Relaxed structures from a DFT study of WH2Cp adsorbed on W(110)

They can include metastable forms and reference structures, such as a clean host or a free molecule. Learned potentials proposed many of the starting structures, and made any amorphous part.

A slab (C5H7W65), relaxed in rev-vdW-DF2 with the first 32 atoms held:
77
Lattice="10.9878 0 0 -3.6626 10.3594 0 0 0 25" pbc="T T F"
W 0 0 6
W 2.747 0 6
W 5.494 0 6
W 8.241 0 6
W -0.916 2.59 6
W 1.831 2.59 6
W 4.578 2.59 6
W 7.325 2.59 6
W -1.831 5.18 6
W 0.916 5.18 6
W 3.663 5.18 6
W 6.41 5.18 6
W -2.747 7.769 6
W 0 7.769 6
W 2.747 7.769 6
W 5.494 7.769 6
W 0.916 1.295 8.243
W 3.663 1.295 8.243
W 6.41 1.295 8.243
W 9.156 1.295 8.243
W 0 3.885 8.243
W 2.747 3.885 8.243
W 5.494 3.885 8.243
W 8.241 3.885 8.243
W -0.916 6.475 8.243
W 1.831 6.475 8.243
W 4.578 6.475 8.243
W 7.325 6.475 8.243
W -1.831 9.064 8.243
W 0.916 9.064 8.243
W 3.663 9.064 8.243
W 6.41 9.064 8.243
W 2.747 -0.001 10.483
W 5.489 0.007 10.489
W 8.243 0.003 10.495
W 1.817 2.59 10.495
W 4.563 2.6 10.491
W 7.315 2.592 10.49
W 10.058 2.578 10.47
W -1.821 5.173 10.498
W 0.924 5.174 10.498
W 3.666 5.192 10.488
W 6.413 5.178 10.486
W -2.736 7.761 10.491
W 0.007 7.768 10.489
W 2.759 7.79 10.46
W 5.501 7.767 10.496
W -3.658 10.353 10.494
W 0.914 1.255 12.643
W 9.144 1.279 12.643
W 0.916 9.089 12.643
W 3.663 9.067 12.645
W 3.652 1.3 12.653
W 6.402 1.295 12.661
W -0.05 3.84 12.72
W 5.483 3.889 12.655
W 8.206 3.872 12.653
W -0.879 6.444 12.713
W 1.86 6.527 12.678
W 4.601 6.482 12.651
W 7.349 6.465 12.655
W -1.814 9.036 12.655
W 6.415 9.053 12.664
W 2.744 3.89 12.761
H -0.023 3.696 14.605
H 2.503 3.988 14.67
W 1.096 5.115 14.733
H 1.183 8.1 15.565
H -1.15 6.794 16.006
C 1.08 7.109 15.997
C -0.155 6.425 16.247
H 3.201 6.532 16.443
C 2.141 6.295 16.493
C 0.154 5.196 16.903
C 1.566 5.11 17.051
H -0.566 4.438 17.204
H 2.113 4.282 17.496

A slab (C5H7W65), relaxed in rev-vdW-DF2 with the first 32 atoms held:
77
Lattice="10.9878 0 0 -3.6626 10.3594 0 0 0 25" pbc="T T F"
W 0 0 6
W 2.747 0 6
W 5.494 0 6
W 8.241 0 6
W -0.916 2.59 6
W 1.831 2.59 6
W 4.578 2.59 6
W 7.325 2.59 6
W -1.831 5.18 6
W 0.916 5.18 6
W 3.663 5.18 6
W 6.41 5.18 6
W -2.747 7.769 6
W 0 7.769 6
W 2.747 7.769 6
W 5.494 7.769 6
W 0.916 1.295 8.243
W 3.663 1.295 8.243
W 6.41 1.295 8.243
W 9.156 1.295 8.243
W 0 3.885 8.243
W 2.747 3.885 8.243
W 5.494 3.885 8.243
W 8.241 3.885 8.243
W -0.916 6.475 8.243
W 1.831 6.475 8.243
W 4.578 6.475 8.243
W 7.325 6.475 8.243
W -1.831 9.064 8.243
W 0.916 9.064 8.243
W 3.663 9.064 8.243
W 6.41 9.064 8.243
W 2.743 -0.001 10.483
W 8.229 0.008 10.496
W 10.98 0.006 10.493
W -0.903 2.604 10.467
W 1.839 2.589 10.49
W 4.588 2.583 10.488
W 7.335 2.593 10.495
W 0.914 5.18 10.496
W 3.666 5.173 10.489
W 6.411 5.181 10.484
W 9.151 5.185 10.493
W -0.006 7.771 10.494
W 2.74 7.753 10.47
W 5.488 7.771 10.493
W 8.231 7.778 10.489
W 1.829 10.349 10.489
W 0.952 1.306 12.646
W 0.011 3.899 12.642
W 4.571 6.436 12.641
W 1.825 6.47 12.648
W 3.669 1.292 12.655
W 9.188 1.358 12.705
W 2.751 3.884 12.662
W 5.495 3.876 12.656
W 8.23 3.913 12.659
W -0.924 6.48 12.662
W 7.311 6.482 12.657
W 3.63 9.036 12.702
W -1.856 9.069 12.655
W 0.897 9.065 12.65
W 6.397 9.057 12.694
W 6.409 1.292 12.765
H 4.903 8.878 14.239
H 9.686 0.858 14.476
W 7.972 0.236 14.701
H 5.518 1.655 15.812
H 1.842 9.31 16.04
C 6.349 1.035 16.139
C 2.668 9.968 16.297
C 7.62 1.502 16.617
H 7.95 2.538 16.638
C 3.916 9.57 16.857
C 8.372 0.368 17.056
H 4.225 8.545 17.052
H 9.389 0.387 17.439

A slab (C5H7W65), relaxed in rev-vdW-DF2 with the first 32 atoms held:
77
Lattice="10.9878 0 0 -3.6626 10.3594 0 0 0 25" pbc="T T F"
W 0 0 6
W 2.747 0 6
W 5.494 0 6
W 8.241 0 6
W -0.916 2.59 6
W 1.831 2.59 6
W 4.578 2.59 6
W 7.325 2.59 6
W -1.831 5.18 6
W 0.916 5.18 6
W 3.663 5.18 6
W 6.41 5.18 6
W -2.747 7.769 6
W 0 7.769 6
W 2.747 7.769 6
W 5.494 7.769 6
W 0.916 1.295 8.243
W 3.663 1.295 8.243
W 6.41 1.295 8.243
W 9.156 1.295 8.243
W 0 3.885 8.243
W 2.747 3.885 8.243
W 5.494 3.885 8.243
W 8.241 3.885 8.243
W -0.916 6.475 8.243
W 1.831 6.475 8.243
W 4.578 6.475 8.243
W 7.325 6.475 8.243
W -1.831 9.064 8.243
W 0.916 9.064 8.243
W 3.663 9.064 8.243
W 6.41 9.064 8.243
W -0.001 0.001 10.483
W 2.742 0.007 10.494
W 1.82 2.599 10.491
W 4.571 2.592 10.496
W 7.313 2.57 10.46
W 10.066 2.591 10.489
W 0.905 5.187 10.498
W 3.659 5.181 10.486
W 6.406 5.167 10.488
W 9.148 5.186 10.498
W -2.732 7.769 10.495
W 0.014 7.782 10.47
W 2.757 7.768 10.49
W 5.509 7.759 10.491
W 1.829 10.357 10.495
W 4.583 10.352 10.489
W 6.41 1.293 12.645
W 9.156 1.27 12.644
W -1.829 9.104 12.642
W 0.928 9.081 12.643
W 0.899 1.323 12.655
W 3.657 1.307 12.664
W 8.213 3.832 12.678
W -0.037 3.915 12.713
W 2.723 3.894 12.655
W 5.472 3.877 12.651
W -0.866 6.52 12.718
W 1.866 6.488 12.653
W 4.589 6.471 12.655
W 3.67 9.064 12.662
W 6.42 9.059 12.653
W 7.328 6.469 12.762
H -0.891 6.663 14.604
W 8.972 5.249 14.733
H 7.562 6.375 14.672
H 8.815 2.273 15.577
C 8.961 3.262 16.003
H 0.211 3.505 15.958
C -0.765 3.907 16.222
H 6.871 3.909 16.497
C 7.939 4.112 16.522
C -1.018 5.146 16.881
C 8.565 5.279 17.063
H -0.268 5.882 17.16
H 8.056 6.125 17.517

A slab (C5H7W65), relaxed in rev-vdW-DF2 with the first 32 atoms held:
77
Lattice="10.9878 0 0 -3.6626 10.3594 0 0 0 25" pbc="T T F"
W 0 0 6
W 2.747 0 6
W 5.494 0 6
W 8.241 0 6
W -0.916 2.59 6
W 1.831 2.59 6
W 4.578 2.59 6
W 7.325 2.59 6
W -1.831 5.18 6
W 0.916 5.18 6
W 3.663 5.18 6
W 6.41 5.18 6
W -2.747 7.769 6
W 0 7.769 6
W 2.747 7.769 6
W 5.494 7.769 6
W 0.916 1.295 8.243
W 3.663 1.295 8.243
W 6.41 1.295 8.243
W 9.156 1.295 8.243
W 0 3.885 8.243
W 2.747 3.885 8.243
W 5.494 3.885 8.243
W 8.241 3.885 8.243
W -0.916 6.475 8.243
W 1.831 6.475 8.243
W 4.578 6.475 8.243
W 7.325 6.475 8.243
W -1.831 9.064 8.243
W 0.916 9.064 8.243
W 3.663 9.064 8.243
W 6.41 9.064 8.243
W 2.74 0.003 10.493
W 8.233 0.005 10.492
W 10.977 0.007 10.49
W 1.83 2.588 10.484
W 4.578 2.58 10.495
W 7.314 2.598 10.496
W 10.068 2.595 10.493
W -1.818 5.192 10.471
W 0.923 5.179 10.489
W 3.673 5.173 10.488
W 6.419 5.186 10.489
W -0.001 7.771 10.496
W 2.75 7.763 10.49
W 5.494 7.773 10.483
W 8.237 7.775 10.493
W 1.822 10.343 10.467
W 0.034 3.904 12.641
W -0.914 6.481 12.648
W 7.319 6.492 12.65
W 0.905 9.049 12.642
W 3.664 9.027 12.646
W 6.359 1.242 12.702
W 0.904 1.306 12.658
W 3.631 1.296 12.659
W 9.157 1.309 12.695
W 2.757 3.887 12.657
W 8.256 3.924 12.704
W 1.834 6.471 12.663
W 4.583 6.471 12.654
W -1.84 9.07 12.662
W 6.396 9.087 12.655
W 5.498 3.889 12.765
H 8.824 2.763 14.24
H 6.96 0.939 14.486
W 7.008 2.761 14.702
H 5.05 4.828 15.784
C 5.819 4.141 16.127
H 7.685 5.403 16.108
C 7.206 4.454 16.33
H 4.669 2.256 16.556
C 5.612 2.796 16.579
C 7.837 3.305 16.897
C 6.861 2.29 17.051
H 8.895 3.212 17.131
H 7.04 1.283 17.42

A slab (C5H7W65), relaxed in rev-vdW-DF2 with the first 32 atoms held:
77
Lattice="10.9878 0 0 -3.6626 10.3594 0 0 0 25" pbc="T T F"
W 0 0 6
W 2.747 0 6
W 5.494 0 6
W 8.241 0 6
W -0.916 2.59 6
W 1.831 2.59 6
W 4.578 2.59 6
W 7.325 2.59 6
W -1.831 5.18 6
W 0.916 5.18 6
W 3.663 5.18 6
W 6.41 5.18 6
W -2.747 7.769 6
W 0 7.769 6
W 2.747 7.769 6
W 5.494 7.769 6
W 0.916 1.295 8.243
W 3.663 1.295 8.243
W 6.41 1.295 8.243
W 9.156 1.295 8.243
W 0 3.885 8.243
W 2.747 3.885 8.243
W 5.494 3.885 8.243
W 8.241 3.885 8.243
W -0.916 6.475 8.243
W 1.831 6.475 8.243
W 4.578 6.475 8.243
W 7.325 6.475 8.243
W -1.831 9.064 8.243
W 0.916 9.064 8.243
W 3.663 9.064 8.243
W 6.41 9.064 8.243
W 5.495 -0.001 10.487
W 8.235 0.007 10.493
W 1.8 2.569 10.459
W 4.57 2.585 10.488
W 7.311 2.601 10.491
W 10.064 2.582 10.478
W -1.816 5.17 10.497
W 0.919 5.176 10.505
W 3.658 5.187 10.493
W 6.402 5.191 10.49
W -2.736 7.764 10.489
W 0.022 7.756 10.496
W 2.765 7.766 10.492
W 5.511 7.791 10.462
W -3.661 10.355 10.496
W -0.911 10.351 10.488
W 0.916 1.285 12.64
W 9.155 1.301 12.644
W 8.212 3.877 12.634
W 7.362 6.478 12.644
W 0.938 9.059 12.647
W 6.426 9.081 12.637
W 3.658 1.26 12.652
W 6.405 1.304 12.665
W 2.751 3.822 12.652
W -0.92 6.511 12.667
W 4.6 6.549 12.677
W -1.814 9.06 12.662
W 3.66 9.095 12.652
W 0.012 3.853 12.764
W 5.5 3.86 12.774
W 1.853 6.452 12.837
C 0.23 5.716 14.532
H 4.995 6.389 14.507
H 5.189 4.066 14.638
W 3.658 5.127 14.605
H -0.644 6.399 14.787
C 0.042 4.302 14.985
C 1.553 6.189 15.147
H -0.954 3.898 15.2
H 1.584 7.202 15.561
C 1.127 3.962 15.833
C 1.993 5.058 16.021
H 1.222 3.007 16.351
H 2.59 5.19 16.937
